Relaxed structures from a DFT study of these cases:
- off-center F on Si's site in CoSi2 (Fm-3m)
- interstitial F in CoSi2 (Fm-3m)
- off-center F on Co's site in CoSi2 (Fm-3m)

They can include metastable forms and reference structures, such as a clean host or a free molecule. Learned potentials proposed many of the starting structures, and made any amorphous part.

A periodic cell (Co64FSi128), relaxed in r2SCAN:
193
Lattice="0 10.632 10.632 10.632 0 10.632 10.632 10.632 0" pbc="T T T"
F 1.115 1.115 0
Co 2.847 2.847 0
Co 5.338 5.338 0
Co 7.923 7.923 0
Co 10.401 10.401 0
Si 4.073 4.073 1.408
Si 6.635 6.635 1.366
Si 9.217 9.217 1.387
Si 1.623 1.623 1.641
Co 5.342 2.665 2.68
Co 2.665 5.342 2.68
Co 7.977 5.312 2.674
Co 10.61 7.944 2.691
Co 5.312 7.977 2.674
Co 7.944 10.61 2.691
Si 3.998 1.332 3.994
Si 1.332 3.998 3.994
Si 3.989 3.989 4.006
Si 6.655 3.993 4.009
Si 6.642 6.642 4.001
Si 9.29 6.631 4.015
Si 3.993 6.655 4.009
Si 6.631 9.29 4.015
Si 9.29 9.29 4.01
Si 11.958 9.302 3.985
Si 9.302 11.958 3.985
Si 11.95 11.95 4.068
Co 5.312 0.002 5.309
Co 7.981 2.658 5.327
Co 0.002 5.312 5.309
Co 5.316 5.316 5.331
Co 10.634 5.312 5.323
Co 2.658 7.981 5.327
Co 7.965 7.965 5.339
Co 5.312 10.634 5.323
Co 10.626 10.626 5.321
Co 13.29 13.29 5.329
Si 6.634 1.33 6.637
Si 1.33 6.634 6.637
Si 11.958 6.66 6.637
Si 11.962 9.302 6.646
Si 14.612 9.309 6.638
Si 6.66 11.958 6.637
Si 9.302 11.962 6.646
Si 14.622 11.96 6.649
Si 9.309 14.612 6.638
Si 11.96 14.622 6.649
Si 3.988 3.988 6.658
Si 6.647 3.985 6.655
Si 9.306 3.988 6.653
Si 3.985 6.647 6.655
Si 6.64 6.64 6.663
Si 9.306 6.641 6.655
Si 3.988 9.306 6.653
Si 6.641 9.306 6.655
Si 9.3 9.3 6.653
Si 11.96 11.96 6.664
Co 10.641 2.656 7.993
Co 7.976 5.315 7.982
Co 5.315 7.976 7.982
Co 10.632 7.979 7.975
Co 2.656 10.641 7.993
Co 7.979 10.632 7.975
Co 13.291 10.632 7.975
Co 10.632 13.291 7.975
Co 15.949 13.287 7.979
Co 13.287 15.949 7.979
Si 9.241 1.302 9.263
Si 6.644 3.985 9.307
Si 9.302 3.987 9.31
Si 11.984 4.065 9.312
Si 3.985 6.644 9.307
Si 6.645 6.645 9.308
Si 9.302 6.652 9.303
Si 11.965 6.667 9.297
Si 14.624 6.667 9.298
Si 1.302 9.241 9.263
Si 3.987 9.302 9.31
Si 6.652 9.302 9.303
Si 9.305 9.305 9.306
Si 11.962 9.308 9.304
Si 14.62 9.306 9.299
Si 17.257 9.292 9.301
Si 4.065 11.984 9.312
Si 6.667 11.965 9.297
Si 9.308 11.962 9.304
Si 11.963 11.963 9.305
Si 14.617 11.96 9.305
Si 17.277 11.955 9.296
Si 6.667 14.624 9.298
Si 9.306 14.62 9.299
Si 11.96 14.617 9.305
Si 14.619 14.619 9.302
Si 9.292 17.257 9.301
Si 11.955 17.277 9.296
Co 7.976 2.655 10.632
Co 10.628 5.327 10.632
Co 2.655 7.976 10.632
Co 7.975 7.975 10.632
Co 13.293 7.98 10.632
Co 5.327 10.628 10.632
Co 10.634 10.634 10.632
Co 15.95 10.632 10.632
Co 7.98 13.293 10.632
Co 13.292 13.292 10.632
Co 10.632 15.95 10.632
Co 15.945 15.945 10.632
Si 9.302 3.987 11.954
Si 11.984 4.065 11.952
Si 6.645 6.645 11.956
Si 9.302 6.652 11.961
Si 11.965 6.667 11.967
Si 14.624 6.667 11.966
Si 3.987 9.302 11.954
Si 6.652 9.302 11.961
Si 9.305 9.305 11.958
Si 11.962 9.308 11.96
Si 14.62 9.306 11.965
Si 17.257 9.292 11.963
Si 19.873 11.934 12.001
Si 4.065 11.984 11.952
Si 6.667 11.965 11.967
Si 9.308 11.962 11.96
Si 11.963 11.963 11.959
Si 14.617 11.96 11.959
Si 17.277 11.955 11.968
Si 6.667 14.624 11.966
Si 9.306 14.62 11.965
Si 11.96 14.617 11.959
Si 14.619 14.619 11.962
Si 17.276 14.617 11.957
Si 9.292 17.257 11.963
Si 11.955 17.277 11.968
Si 14.617 17.276 11.957
Si 11.934 19.873 12.001
Co 10.641 2.656 13.271
Co 7.976 5.315 13.282
Co 5.315 7.976 13.282
Co 10.632 7.979 13.289
Co 2.656 10.641 13.271
Co 7.979 10.632 13.289
Co 13.291 10.632 13.289
Co 10.632 13.291 13.289
Co 15.949 13.287 13.285
Co 13.287 15.949 13.285
Si 9.306 6.641 14.609
Si 11.958 6.66 14.627
Si 6.641 9.306 14.609
Si 9.3 9.3 14.611
Si 11.962 9.302 14.618
Si 14.612 9.309 14.626
Si 6.66 11.958 14.627
Si 9.302 11.962 14.618
Si 11.96 11.96 14.6
Si 14.622 11.96 14.615
Si 17.266 11.962 14.627
Si 9.309 14.612 14.626
Si 11.96 14.622 14.615
Si 14.62 14.62 14.606
Si 17.279 14.617 14.609
Si 19.938 14.62 14.611
Si 11.962 17.266 14.627
Si 14.617 17.279 14.609
Si 17.272 17.272 14.601
Si 14.62 19.938 14.611
Co 7.965 7.965 15.925
Co 10.626 10.626 15.942
Co 13.29 13.29 15.935
Co 18.613 13.29 15.937
Co 15.948 15.948 15.933
Co 13.29 18.613 15.937
Si 11.95 11.95 17.195
Si 19.922 17.263 17.249
Si 17.263 19.922 17.249
Si 9.29 9.29 17.254
Si 11.958 9.302 17.279
Si 9.302 11.958 17.279
Si 14.63 11.964 17.27
Si 11.964 14.63 17.27
Si 14.621 14.621 17.258
Si 17.287 14.625 17.255
Si 14.625 17.287 17.255
Si 17.274 17.274 17.263
Co 15.973 13.297 18.584
Co 18.609 15.944 18.589
Co 13.297 15.973 18.584
Co 15.944 18.609 18.589
Co 21.242 18.576 18.573
Co 18.576 21.242 18.573
Si 12.255 12.255 19.623
Si 14.705 14.705 19.856
Si 17.267 17.267 19.898
Si 19.849 19.849 19.877

A periodic cell (Co63FSi128), relaxed in r2SCAN:
192
Lattice="0 10.632 10.632 10.632 0 10.632 10.632 10.632 0" pbc="T T T"
Si 3.99 3.986 1.324
Si 6.646 6.642 1.324
Si 1.471 1.421 1.45
Si 9.211 9.16 1.45
Co 2.66 5.317 2.658
Co 5.315 7.972 2.658
Si 3.987 1.32 3.988
Si 1.324 3.986 3.985
Si 3.989 3.987 3.984
Si 6.649 3.983 3.988
Si 3.991 6.641 3.988
Si 6.645 6.643 3.984
Si 9.312 6.644 3.988
Si 6.646 9.308 3.985
Si 9.297 9.298 4.022
Si 11.971 9.293 4.006
Si 9.308 11.956 4.022
Si 11.965 11.966 4.022
Co 5.316 0 5.316
Co 2.661 2.661 5.316
Co 0 5.316 5.316
Co 5.321 5.311 5.317
Co 10.632 5.316 5.316
Co 7.97 7.971 5.316
Co 13.292 7.972 5.325
Co 5.316 10.632 5.316
Co 10.634 10.63 5.315
Co 7.98 13.284 5.314
Si 6.646 1.32 6.649
Si 3.984 3.991 6.643
Si 6.651 3.981 6.643
Si 9.311 3.986 6.649
Si 1.33 6.645 6.639
Si 3.987 6.645 6.638
Si 6.641 6.648 6.643
Si 11.961 6.644 6.648
Si 9.306 6.65 6.644
Si 3.987 9.302 6.639
Si 6.648 9.304 6.645
Si 11.962 9.301 6.649
Si 14.62 9.303 6.648
Si 6.648 11.96 6.644
Si 14.613 11.958 6.644
Si 9.304 14.616 6.644
Si 11.96 14.616 6.645
Si 9.301 9.3 6.651
Si 9.303 11.961 6.655
Si 11.964 11.963 6.651
Co 10.635 2.628 8.01
Co 5.308 2.657 7.966
Co 2.656 5.318 7.968
Co 7.975 5.324 7.966
Co 13.292 5.317 7.974
Co 0.013 7.991 7.985
Co 5.314 7.976 7.968
Co 10.633 7.977 7.975
Co 15.947 7.972 7.974
Co 2.641 10.619 7.985
Co 7.975 10.63 7.975
Co 13.287 10.631 7.975
Co 18.636 10.628 8.01
Co 5.319 13.288 7.972
Co 10.634 13.288 7.975
Co 7.976 15.945 7.972
Si 9.129 1.503 9.172
Si 6.6 4.032 9.276
Si 9.293 4.026 9.313
Si 11.965 4.019 9.303
Si 14.62 6.644 9.304
Si 3.976 6.656 9.298
Si 6.642 6.654 9.302
Si 9.301 6.657 9.3
Si 11.964 6.654 9.301
Si 1.329 9.303 9.33
Si 3.998 9.294 9.298
Si 6.646 9.301 9.3
Si 9.302 9.304 9.303
Si 11.962 9.302 9.305
Si 14.61 9.3 9.301
Si 17.245 9.299 9.303
Si 4.025 11.96 9.295
Si 6.654 11.96 9.302
Si 9.302 11.962 9.304
Si 11.96 11.961 9.303
Si 14.607 11.963 9.3
Si 17.238 11.971 9.313
Si 6.648 14.616 9.299
Si 9.304 14.61 9.302
Si 11.963 14.618 9.3
Si 14.61 14.622 9.302
Si 9.304 17.239 9.295
Si 11.97 17.266 9.298
F 9.924 0.708 10.632
Co 7.895 2.737 10.632
Co 5.292 5.34 10.632
Co 10.634 5.321 10.632
Co 2.648 7.984 10.632
Co 7.975 7.978 10.632
Co 13.292 7.972 10.632
Co 5.316 10.628 10.632
Co 10.632 10.632 10.632
Co 15.943 10.63 10.632
Co 2.635 13.264 10.632
Co 7.972 13.291 10.632
Co 13.286 13.289 10.632
Co 5.32 15.944 10.632
Co 10.636 15.948 10.632
Co 8 18.629 10.632
Si 11.961 19.935 11.934
Si 9.293 4.026 11.951
Si 11.965 4.019 11.961
Si 14.62 6.644 11.96
Si 6.642 6.654 11.962
Si 9.301 6.657 11.964
Si 11.964 6.654 11.963
Si 3.998 9.294 11.966
Si 6.646 9.301 11.964
Si 9.302 9.304 11.961
Si 11.962 9.302 11.959
Si 14.61 9.3 11.963
Si 17.245 9.299 11.961
Si 4.025 11.96 11.969
Si 6.654 11.96 11.962
Si 9.302 11.962 11.96
Si 11.96 11.961 11.961
Si 14.607 11.963 11.964
Si 17.238 11.971 11.951
Si 6.648 14.616 11.965
Si 9.304 14.61 11.962
Si 11.963 14.618 11.964
Si 14.61 14.622 11.962
Si 17.232 14.664 11.988
Si 9.304 17.239 11.969
Si 11.97 17.266 11.966
Si 14.608 17.288 11.966
Si 19.761 12.135 12.092
Co 10.635 2.628 13.254
Co 7.975 5.324 13.298
Co 10.633 7.977 13.289
Co 7.975 10.63 13.289
Co 13.287 10.631 13.289
Co 18.636 10.628 13.254
Co 5.319 13.288 13.292
Co 10.634 13.288 13.289
Co 15.94 13.289 13.298
Co 7.976 15.945 13.292
Co 13.288 15.95 13.296
Co 10.645 18.623 13.279
Co 15.946 18.608 13.296
Co 13.273 21.251 13.279
Si 11.961 6.644 14.616
Si 9.306 6.65 14.62
Si 6.648 9.304 14.619
Si 9.301 9.3 14.613
Si 11.962 9.301 14.615
Si 14.62 9.303 14.616
Si 6.648 11.96 14.62
Si 9.303 11.961 14.609
Si 11.964 11.963 14.613
Si 14.613 11.958 14.62
Si 17.278 11.952 14.615
Si 9.304 14.616 14.62
Si 11.96 14.616 14.619
Si 14.616 14.622 14.621
Si 17.283 14.613 14.621
Si 19.943 14.618 14.615
Si 11.962 17.277 14.625
Si 14.619 17.277 14.626
Si 17.273 17.28 14.621
Si 14.619 19.934 14.625
Co 13.292 7.972 15.939
Co 10.634 10.63 15.948
Co 7.98 13.284 15.949
Co 13.293 13.293 15.948
Co 15.953 15.943 15.947
Co 18.602 18.603 15.948
Si 9.297 9.298 17.242
Si 9.308 11.956 17.242
Si 11.965 11.966 17.242
Si 11.971 9.293 17.258
Si 14.619 11.952 17.276
Si 11.956 14.618 17.279
Si 14.621 14.619 17.28
Si 17.281 14.615 17.276
Si 14.623 17.273 17.276
Si 17.277 17.275 17.28
Si 19.944 17.276 17.276
Si 17.278 19.94 17.279
Si 12.103 12.053 19.814
Si 19.843 19.792 19.814
Si 14.622 14.618 19.94
Si 17.278 17.274 19.94

A periodic cell (Co63FSi128), relaxed in r2SCAN:
192
Lattice="0 10.632 10.632 10.632 0 10.632 10.632 10.632 0" pbc="T T T"
Co 5.325 5.325 0
F 0.479 0.479 0.479
Si 4 4 1.33
Si 6.647 6.647 1.325
Si 9.211 9.211 1.37
Si 1.477 1.477 1.477
Co 10.628 8.009 2.629
Co 8.009 10.628 2.629
Co 7.974 5.317 2.661
Co 5.317 7.974 2.661
Si 4 1.33 4
Si 1.33 4 4
Si 3.982 3.982 3.982
Si 6.646 3.986 3.986
Si 3.986 6.646 3.986
Si 6.645 6.645 3.991
Si 9.308 6.647 3.987
Si 6.647 9.308 3.987
Si 9.299 9.299 4.015
Si 11.967 9.305 4.034
Si 9.305 11.967 4.034
Si 11.958 11.958 4.016
Co 5.325 0 5.325
Co 7.974 2.661 5.317
Co 0 5.325 5.325
Co 5.311 5.311 5.311
Co 10.632 5.315 5.315
Co 2.661 7.974 5.317
Co 7.973 7.973 5.318
Co 5.315 10.632 5.315
Co 10.632 10.632 5.321
Co 13.288 13.288 5.318
Si 6.647 1.325 6.647
Si 3.986 3.986 6.646
Si 6.645 3.991 6.645
Si 9.308 3.987 6.647
Si 1.325 6.647 6.647
Si 3.991 6.645 6.645
Si 6.642 6.642 6.642
Si 9.302 6.645 6.645
Si 11.957 6.647 6.647
Si 3.987 9.308 6.647
Si 6.645 9.302 6.645
Si 14.617 9.304 6.648
Si 6.647 11.957 6.647
Si 14.619 11.961 6.649
Si 9.304 14.617 6.648
Si 11.961 14.619 6.649
Si 9.301 9.301 6.652
Si 11.964 9.3 6.657
Si 9.3 11.964 6.657
Si 11.963 11.963 6.656
Co 10.628 2.629 8.009
Co 5.317 2.661 7.974
Co 2.661 5.317 7.974
Co 7.973 5.318 7.973
Co 5.318 7.973 7.973
Co 10.63 7.975 7.975
Co 15.944 7.972 7.972
Co 2.629 10.628 8.009
Co 7.975 10.63 7.975
Co 13.289 10.632 7.978
Co 10.632 13.289 7.978
Co 7.972 15.944 7.972
Si 9.211 1.37 9.211
Si 1.37 9.211 9.211
Si 6.647 3.987 9.308
Si 9.299 4.015 9.299
Si 11.967 4.034 9.305
Si 3.987 6.647 9.308
Si 6.645 6.645 9.302
Si 14.617 6.648 9.304
Si 9.301 6.652 9.301
Si 11.964 6.657 9.3
Si 4.015 9.299 9.299
Si 6.652 9.301 9.301
Si 9.303 9.303 9.303
Si 11.961 9.303 9.303
Si 14.618 9.301 9.301
Si 17.264 9.294 9.294
Si 4.034 11.967 9.305
Si 6.657 11.964 9.3
Si 9.303 11.961 9.303
Si 11.962 11.962 9.305
Si 14.615 11.962 9.3
Si 17.251 11.963 9.294
Si 6.648 14.617 9.304
Si 9.301 14.618 9.301
Si 11.962 14.615 9.3
Si 14.617 14.617 9.302
Si 9.294 17.264 9.294
Si 11.963 17.251 9.294
Co 8.009 2.629 10.628
Co 5.315 5.315 10.632
Co 10.632 5.321 10.632
Co 2.629 8.009 10.628
Co 7.975 7.975 10.63
Co 13.289 7.978 10.632
Co 5.321 10.632 10.632
Co 10.632 10.632 10.632
Co 15.949 10.63 10.63
Co 7.978 13.289 10.632
Co 13.29 13.29 10.63
Co 10.63 15.949 10.63
Si 9.305 4.034 11.967
Si 11.958 4.016 11.958
Si 6.647 6.647 11.957
Si 14.619 6.649 11.961
Si 9.3 6.657 11.964
Si 11.963 6.656 11.963
Si 4.034 9.305 11.967
Si 6.657 9.3 11.964
Si 9.303 9.303 11.961
Si 11.962 9.305 11.962
Si 14.615 9.3 11.962
Si 17.251 9.294 11.963
Si 4.016 11.958 11.958
Si 6.656 11.963 11.963
Si 9.305 11.962 11.962
Si 11.961 11.961 11.961
Si 14.607 11.96 11.96
Si 17.232 11.961 11.961
Si 6.649 14.619 11.961
Si 9.3 14.615 11.962
Si 11.96 14.607 11.96
Si 14.617 14.617 11.962
Si 17.277 14.618 11.952
Si 11.961 17.232 11.961
Si 9.294 17.251 11.963
Si 14.618 17.277 11.952
Si 19.766 12.125 12.125
Si 12.125 19.766 12.125
Co 13.288 5.318 13.288
Co 10.632 7.978 13.289
Co 7.978 10.632 13.289
Co 13.29 10.63 13.29
Co 5.318 13.288 13.288
Co 10.63 13.29 13.29
Co 15.945 13.287 13.287
Co 21.254 13.297 13.297
Co 13.287 15.945 13.287
Co 18.599 15.953 13.291
Co 15.953 18.599 13.291
Co 13.297 21.254 13.297
Si 9.304 6.648 14.617
Si 11.961 6.649 14.619
Si 6.648 9.304 14.617
Si 9.301 9.301 14.618
Si 11.962 9.3 14.615
Si 14.617 9.302 14.617
Si 6.649 11.961 14.619
Si 9.3 11.962 14.615
Si 11.96 11.96 14.607
Si 14.617 11.962 14.617
Si 17.277 11.952 14.618
Si 9.302 14.617 14.617
Si 11.962 14.617 14.617
Si 14.616 14.616 14.616
Si 17.274 14.614 14.614
Si 19.928 14.636 14.636
Si 11.952 17.277 14.618
Si 14.614 17.274 14.614
Si 17.275 17.275 14.624
Si 14.636 19.928 14.636
Co 7.972 7.972 15.944
Co 10.63 10.63 15.949
Co 13.287 13.287 15.945
Co 15.944 15.944 15.944
Co 18.599 13.291 15.953
Co 13.291 18.599 15.953
Si 11.961 11.961 17.232
Si 9.294 9.294 17.264
Si 11.963 9.294 17.251
Si 9.294 11.963 17.251
Si 14.618 11.952 17.277
Si 11.952 14.618 17.277
Si 14.614 14.614 17.274
Si 17.275 14.624 17.275
Si 14.624 17.275 17.275
Si 17.274 17.274 17.274
Si 19.928 17.275 17.275
Si 17.275 19.928 17.275
Co 15.953 13.291 18.599
Co 13.291 15.953 18.599
Co 21.25 18.611 18.611
Co 18.611 21.25 18.611
Si 12.125 12.125 19.766
Si 14.636 14.636 19.928
Si 17.275 17.275 19.928
Si 19.953 19.953 19.953
Co 13.297 13.297 21.254
Co 18.611 18.611 21.25

A periodic cell (Co64FSi127), relaxed in r2SCAN:
192
Lattice="0 10.632 10.632 10.632 0 10.632 10.632 10.632 0" pbc="T T T"
Co 0.028 0.023 0.028
F 1.329 2.387 1.329
Si 4.02 3.988 1.304
Si 6.652 6.649 1.32
Si 9.311 9.315 1.346
Co 2.63 0.023 2.63
Co 2.651 5.273 2.651
Co 5.308 7.959 2.655
Co 10.623 7.963 2.667
Co 7.947 10.613 2.683
Co 10.547 13.244 2.743
Si 3.969 1.343 3.969
Si 1.304 3.988 4.02
Si 3.995 3.975 3.995
Si 6.652 3.99 3.989
Si 3.981 6.628 3.981
Si 6.641 6.637 3.984
Si 9.298 6.637 3.992
Si 6.633 9.279 3.995
Si 9.292 9.288 3.998
Si 11.944 9.315 3.979
Si 9.263 11.944 4.027
Si 11.951 11.933 4.054
Co 5.3 0.01 5.3
Co 5.316 5.31 5.316
Co 2.655 7.959 5.308
Co 7.967 7.956 5.323
Co 13.287 7.997 5.302
Co 5.313 10.618 5.313
Co 10.607 10.613 5.343
Co 13.291 13.298 5.33
Si 6.645 1.324 6.645
Si 6.645 3.982 6.645
Si 9.301 3.99 6.638
Si 3.984 6.637 6.641
Si 6.645 6.628 6.645
Si 9.306 6.637 6.649
Si 11.97 6.649 6.638
Si 3.995 9.279 6.633
Si 6.645 9.294 6.645
Si 14.615 9.314 6.641
Si 6.645 11.94 6.645
Si 11.954 11.959 6.647
Si 14.616 11.961 6.649
Si 3.989 3.99 6.652
Si 1.32 6.649 6.652
Si 9.294 9.279 6.657
Si 11.958 9.297 6.655
Si 9.293 11.965 6.659
Si 9.297 14.622 6.651
Si 11.953 14.625 6.652
Co 2.683 10.613 7.947
Co 7.989 0.01 7.989
Co 7.974 5.31 7.974
Co 5.323 7.956 7.967
Co 10.635 7.959 7.982
Co 15.951 7.991 7.971
Co 7.977 10.618 7.977
Co 13.284 10.634 7.977
Co 10.628 13.292 7.978
Co 15.947 13.286 7.975
Co 13.285 15.949 7.975
Si 9.321 1.343 9.321
Si 6.638 3.99 9.301
Si 9.295 3.975 9.295
Si 11.986 3.988 9.27
Si 3.992 6.637 9.298
Si 6.649 6.637 9.306
Si 9.309 6.628 9.309
Si 11.962 6.634 9.306
Si 14.623 6.653 9.299
Si 1.346 9.315 9.311
Si 3.998 9.288 9.292
Si 6.657 9.279 9.294
Si 9.308 9.292 9.308
Si 11.962 9.299 9.303
Si 14.618 9.308 9.303
Si 17.281 9.314 9.307
Si 4.027 11.944 9.263
Si 6.659 11.965 9.293
Si 9.303 11.958 9.303
Si 11.958 11.963 9.307
Si 14.618 11.959 9.304
Si 17.273 11.961 9.306
Si 6.651 14.622 9.297
Si 9.303 14.627 9.303
Si 11.958 14.62 9.305
Si 14.619 14.62 9.303
Si 9.309 17.291 9.309
Si 11.959 17.278 9.301
Co 2.743 13.244 10.547
Co 10.639 5.273 10.639
Co 2.667 7.963 10.623
Co 7.982 7.959 10.635
Co 13.29 7.975 10.632
Co 18.62 7.997 10.635
Co 5.343 10.613 10.607
Co 10.631 10.629 10.631
Co 15.945 10.634 10.638
Co 7.978 13.292 10.628
Co 13.291 13.292 10.631
Co 18.591 13.298 10.63
Co 15.947 15.949 10.637
Co 10.633 15.952 10.633
Si 3.979 9.315 11.944
Si 9.27 3.988 11.986
Si 11.961 4.14 11.961
Si 6.638 6.649 11.97
Si 9.306 6.634 11.962
Si 14.616 6.634 11.96
Si 11.961 6.685 11.961
Si 6.655 9.297 11.958
Si 9.303 9.299 11.962
Si 11.961 9.311 11.961
Si 14.619 9.299 11.96
Si 17.266 9.297 11.964
Si 4.054 11.933 11.951
Si 19.868 11.933 11.971
Si 6.647 11.959 11.954
Si 9.307 11.963 11.958
Si 11.961 11.963 11.961
Si 14.615 11.963 11.964
Si 17.274 11.959 11.968
Si 6.652 14.625 11.953
Si 9.305 14.62 11.958
Si 11.961 14.621 11.961
Si 14.617 14.62 11.964
Si 17.27 14.625 11.968
Si 9.301 17.278 11.959
Si 11.961 17.287 11.961
Si 14.621 17.278 11.963
Si 11.961 19.92 11.961
Co 5.302 7.997 13.287
Co 10.632 7.975 13.29
Co 7.977 10.634 13.284
Co 13.291 10.629 13.291
Co 5.33 13.298 13.291
Co 10.631 13.292 13.291
Co 15.944 13.292 13.294
Co 7.975 15.949 13.285
Co 13.289 15.952 13.289
Co 18.6 15.956 13.302
Si 11.96 6.634 14.616
Si 9.299 6.653 14.623
Si 6.641 9.314 14.615
Si 9.303 9.308 14.618
Si 11.96 9.299 14.619
Si 14.614 9.292 14.614
Si 6.649 11.961 14.616
Si 9.304 11.959 14.618
Si 11.964 11.963 14.615
Si 14.619 11.958 14.619
Si 17.263 11.965 14.629
Si 9.303 14.62 14.619
Si 11.964 14.62 14.617
Si 14.619 14.627 14.619
Si 17.271 14.622 14.625
Si 19.918 14.608 14.636
Si 11.963 17.278 14.621
Si 14.613 17.291 14.613
Si 17.27 17.296 14.618
Si 14.587 19.972 14.587
Co 10.638 10.634 15.945
Co 7.975 13.286 15.947
Co 13.294 13.292 15.944
Co 10.637 15.949 15.947
Co 15.944 15.965 15.944
Co 7.971 7.991 15.951
Co 18.585 13.293 15.969
Co 21.252 15.956 15.954
Si 9.307 9.314 17.281
Si 11.964 9.297 17.266
Si 9.306 11.961 17.273
Si 11.968 11.959 17.274
Si 14.629 11.965 17.263
Si 11.968 14.625 17.27
Si 14.625 14.622 17.271
Si 17.277 14.647 17.277
Si 14.618 17.296 17.27
Si 17.277 17.289 17.277
Si 19.936 17.296 17.284
Si 17.277 19.958 17.277
Co 10.635 7.997 18.62
Co 10.63 13.298 18.591
Co 15.969 13.293 18.585
Co 13.302 15.956 18.6
Co 18.61 15.965 18.61
Si 11.971 11.933 19.868
Si 14.636 14.608 19.918
Si 17.284 17.296 19.936
Si 19.967 19.972 19.967
Co 15.954 15.956 21.252

A periodic cell (Co64FSi127), relaxed in r2SCAN:
192
Lattice="0 10.632 10.632 10.632 0 10.632 10.632 10.632 0" pbc="T T T"
Co 0.031 0.031 0.031
Co 2.627 2.627 0.031
Co 5.304 5.304 0.001
Co 7.986 7.986 0.001
F 1.329 1.329 1.329
Si 3.977 3.977 1.337
Si 6.645 6.645 1.32
Si 9.313 9.313 1.337
Co 2.627 0.031 2.627
Co 0.031 2.627 2.627
Co 5.333 2.671 2.671
Co 2.671 5.333 2.671
Co 7.973 5.317 2.655
Co 5.317 7.973 2.655
Co 10.619 7.957 2.671
Co 7.957 10.619 2.671
Si 3.977 1.337 3.977
Si 1.337 3.977 3.977
Si 3.992 3.992 3.992
Si 6.652 3.995 3.995
Si 6.645 6.645 3.984
Si 9.295 6.638 3.995
Si 3.995 6.652 3.995
Si 6.638 9.295 3.995
Si 9.298 9.298 3.992
Si 11.953 9.313 3.977
Si 9.313 11.953 3.977
Si 11.961 11.961 4.067
Co 5.304 0.001 5.304
Co 2.671 2.671 5.333
Co 7.973 2.655 5.317
Co 0.001 5.304 5.304
Co 5.321 5.321 5.321
Co 10.635 5.317 5.317
Co 2.655 7.973 5.317
Co 7.969 7.969 5.321
Co 13.289 7.986 5.304
Co 5.317 10.635 5.317
Co 10.619 10.619 5.333
Co 7.986 13.289 5.304
Si 6.645 1.32 6.645
Si 6.645 3.984 6.645
Si 9.295 3.995 6.638
Si 1.32 6.645 6.645
Si 3.984 6.645 6.645
Si 6.645 6.645 6.645
Si 9.306 6.645 6.645
Si 11.969 6.645 6.645
Si 3.995 9.295 6.638
Si 6.645 9.306 6.645
Si 11.964 9.3 6.649
Si 14.617 9.305 6.64
Si 6.645 11.969 6.645
Si 9.3 11.964 6.649
Si 11.961 11.961 6.649
Si 14.622 11.958 6.649
Si 9.305 14.617 6.64
Si 11.958 14.622 6.649
Si 3.995 3.995 6.652
Si 9.295 9.295 6.652
Co 7.986 0.001 7.986
Co 5.317 2.655 7.973
Co 10.619 2.671 7.957
Co 2.655 5.317 7.973
Co 7.969 5.321 7.969
Co 13.289 5.304 7.986
Co 0.001 7.986 7.986
Co 5.321 7.969 7.969
Co 10.635 7.973 7.973
Co 15.948 7.974 7.974
Co 2.671 10.619 7.957
Co 7.973 10.635 7.973
Co 13.29 10.632 7.976
Co 5.304 13.289 7.986
Co 10.632 13.29 7.976
Co 7.974 15.948 7.974
Si 9.313 1.337 9.313
Si 6.638 3.995 9.295
Si 9.298 3.992 9.298
Si 11.953 3.977 9.313
Si 3.995 6.638 9.295
Si 6.645 6.645 9.306
Si 11.964 6.649 9.3
Si 14.617 6.64 9.305
Si 9.295 6.652 9.295
Si 1.337 9.313 9.313
Si 3.992 9.298 9.298
Si 6.652 9.295 9.295
Si 9.302 9.302 9.302
Si 11.962 9.303 9.303
Si 14.62 9.302 9.302
Si 17.282 9.305 9.305
Si 3.977 11.953 9.313
Si 6.649 11.964 9.3
Si 9.303 11.962 9.303
Si 11.961 11.961 9.306
Si 14.619 11.959 9.303
Si 17.273 11.958 9.3
Si 6.64 14.617 9.305
Si 9.302 14.62 9.302
Si 11.959 14.619 9.303
Si 14.619 14.619 9.302
Si 9.305 17.282 9.305
Si 11.958 17.273 9.3
Co 7.957 2.671 10.619
Co 5.317 5.317 10.635
Co 10.619 5.333 10.619
Co 2.671 7.957 10.619
Co 7.973 7.973 10.635
Co 13.29 7.976 10.632
Co 5.333 10.619 10.619
Co 10.63 10.63 10.63
Co 15.946 10.632 10.632
Co 7.976 13.29 10.632
Co 13.291 13.291 10.63
Co 10.632 15.946 10.632
Si 9.313 3.977 11.953
Si 11.961 4.067 11.961
Si 6.645 6.645 11.969
Si 9.3 6.649 11.964
Si 11.961 6.649 11.961
Si 14.622 6.649 11.958
Si 3.977 9.313 11.953
Si 6.649 9.3 11.964
Si 9.303 9.303 11.962
Si 11.961 9.306 11.961
Si 14.619 9.303 11.959
Si 17.273 9.3 11.958
Si 4.067 11.961 11.961
Si 6.649 11.961 11.961
Si 9.306 11.961 11.961
Si 11.961 11.961 11.961
Si 14.616 11.961 11.961
Si 17.272 11.961 11.961
Si 19.855 11.961 11.961
Si 6.649 14.622 11.958
Si 9.303 14.619 11.959
Si 11.961 14.616 11.961
Si 14.619 14.619 11.962
Si 17.273 14.622 11.964
Si 9.3 17.273 11.958
Si 11.961 17.272 11.961
Si 14.622 17.273 11.964
Si 11.961 19.855 11.961
Co 7.986 5.304 13.289
Co 5.304 7.986 13.289
Co 10.632 7.976 13.29
Co 7.976 10.632 13.29
Co 13.291 10.63 13.291
Co 10.63 13.291 13.291
Co 15.946 13.29 13.29
Co 13.29 15.946 13.29
Si 9.305 6.64 14.617
Si 11.958 6.649 14.622
Si 6.64 9.305 14.617
Si 9.302 9.302 14.62
Si 11.959 9.303 14.619
Si 14.619 9.302 14.619
Si 6.649 11.958 14.622
Si 9.303 11.959 14.619
Si 11.961 11.961 14.616
Si 14.619 11.962 14.619
Si 17.273 11.964 14.622
Si 9.302 14.619 14.619
Si 11.962 14.619 14.619
Si 14.62 14.62 14.62
Si 17.282 14.617 14.617
Si 19.972 14.582 14.582
Si 11.964 17.273 14.622
Si 14.617 17.282 14.617
Si 17.277 17.277 14.614
Si 14.582 19.972 14.582
Co 7.974 7.974 15.948
Co 10.632 10.632 15.946
Co 13.29 13.29 15.946
Co 15.948 15.948 15.948
Si 9.305 9.305 17.282
Si 11.958 9.3 17.273
Si 9.3 11.958 17.273
Si 11.961 11.961 17.272
Si 14.622 11.964 17.273
Si 11.964 14.622 17.273
Si 14.617 14.617 17.282
Si 17.277 14.614 17.277
Si 14.614 17.277 17.277
Si 17.277 17.277 17.277
Si 19.94 17.277 17.277
Si 17.277 19.94 17.277
Si 11.961 11.961 19.855
Si 17.277 17.277 19.94
Si 14.582 14.582 19.972
Si 19.972 19.972 19.972
